Relaxed crystal structures

Rb2VI4Cl2 (C2/m), relaxed in r2SCAN+U+rVV10:
{"group": "C2/m", "cell": {"a": 12.638, "b": 8.073, "c": 8.094, "beta": 130.18}, "sites": [["Rb", "4i", 0.2493, 0, 0.7848], ["V", "2a", 0, 0, 0], ["I", "8j", 0.024, 0.2426, 0.2653], ["Cl", "4i", 0.2308, 0, 0.2001]]}

AgVI3 (R3c), relaxed in r2SCAN+U+rVV10:
{"group": "R3c", "cell": {"a": 7.372, "c": 19.7}, "sites": [["Ag", "6a", 0, 0, 0.275], ["V", "6a", 0, 0, -0.0294], ["I", "18b", 0.363, 0.0058, 0.2175]]}

Mn2VI6 (Pnnm), relaxed in r2SCAN+U+rVV10:
{"group": "Pnnm", "cell": {"a": 6.624, "b": 7.079, "c": 12.632}, "sites": [["V", "2a", 0, 0, 0], ["Mn", "4e", 0, 0, 0.3338], ["I", "4g", 0.2585, 0.3362, 0], ["I", "8h", 0.2634, 0.3411, 0.3347]]}

Na2VI4 (I41/amd), relaxed in r2SCAN+U+rVV10:
{"group": "I4_1/amd", "origin": 2, "cell": {"a": 8.754, "c": 24.777}, "sites": [["Na", "16g", 0.2583, 0.5083, 0.875], ["V", "8e", 0, 0.25, 0.0012], ["I", "16f", 0.2208, 0, 0], ["I", "8e", 0, 0.25, 0.1171], ["I", "4a", 0, 0.75, 0.125], ["I", "4b", 0, 0.25, 0.375]]}

TiVI6 (P42/m), relaxed in r2SCAN+U+rVV10:
{"group": "P4_2/m", "cell": {"a": 6.825, "c": 12.691}, "sites": [["V", "2a", 0, 0, 0], ["Ti", "2c", 0, 0.5, 0], ["I", "4j", 0.3215, 0.2549, 0], ["I", "8k", -0.1662, 0.2613, 0.1511]]}

InVI3 (R3c), relaxed in r2SCAN+U+rVV10:
{"group": "R3c", "cell": {"a": 7.982, "c": 19.095}, "sites": [["In", "6a", 0, 0, 0.285], ["V", "6a", 0, 0, 0.0092], ["I", "18b", 0.4246, 0.0029, 0.2571]]}

TaVI6 (P42/m), relaxed in r2SCAN+U+rVV10:
{"group": "P4_2/m", "cell": {"a": 6.778, "c": 13.297}, "sites": [["Ta", "2a", 0, 0, 0], ["V", "2c", 0, 0.5, 0], ["I", "4j", 0.3289, 0.244, 0], ["I", "8k", -0.1669, 0.245, 0.1468]]}

NaVWI6 (P42/m), relaxed in r2SCAN+U+rVV10:
{"group": "P4_2/m", "cell": {"a": 6.991, "c": 12.872}, "sites": [["Na", "2f", 0.5, 0.5, 0.25], ["W", "2a", 0, 0, 0], ["V", "2c", 0, 0.5, 0], ["I", "4j", 0.3206, 0.2457, 0], ["I", "8k", -0.1586, 0.2512, 0.1507]]}

NaVWI6 (P42/m), relaxed in HSE06:
{"group": "P4_2/m", "cell": {"a": 6.973, "c": 13.594}, "sites": [["Na", "2f", 0.5, 0.5, 0.25], ["W", "2a", 0, 0, 0], ["V", "2c", 0, 0.5, 0], ["I", "4j", 0.3165, 0.2446, 0], ["I", "8k", -0.1535, 0.2468, 0.1428]]}

TaVI6 (P42/m), relaxed in r2SCAN+U+rVV10:
{"group": "P4_2/m", "cell": {"a": 6.807, "c": 12.812}, "sites": [["V", "2a", 0, 0, 0], ["Ta", "2c", 0, 0.5, 0], ["I", "4j", 0.3264, 0.2535, 0], ["I", "8k", -0.1694, 0.2614, 0.1522]]}

TaVI6 (Fdd2), relaxed in r2SCAN:
{"group": "Fdd2", "cell": {"a": 9.599, "b": 9.758, "c": 27.686}, "sites": [["Ta", "8a", 0, 0, 0], ["V", "8a", 0, 0, 0.7504], ["I", "16b", 0.2873, -0.0376, 0.0001], ["I", "16b", 0.038, 0.2013, 0.0707], ["I", "16b", 0.0414, 0.2022, -0.0706]]}

NaNbVI6 (P42/m), relaxed in r2SCAN:
{"group": "P4_2/m", "cell": {"a": 6.997, "c": 13.307}, "sites": [["Na", "2f", 0.5, 0.5, 0.25], ["Nb", "2a", 0, 0, 0], ["V", "2c", 0, 0.5, 0], ["I", "4j", 0.3212, 0.254, 0], ["I", "8k", -0.1564, 0.2561, 0.1488]]}

MnVI4 (Fdd2), relaxed in r2SCAN+U+rVV10:
{"group": "Fdd2", "cell": {"a": 13.178, "b": 14.087, "c": 8.424}, "sites": [["Mn", "8a", 0, 0, 0], ["V", "8a", 0, 0, 0.5011], ["I", "16b", 0.1308, 0.1707, -0.0019], ["I", "16b", 0.1307, 0.1685, 0.5018]]}
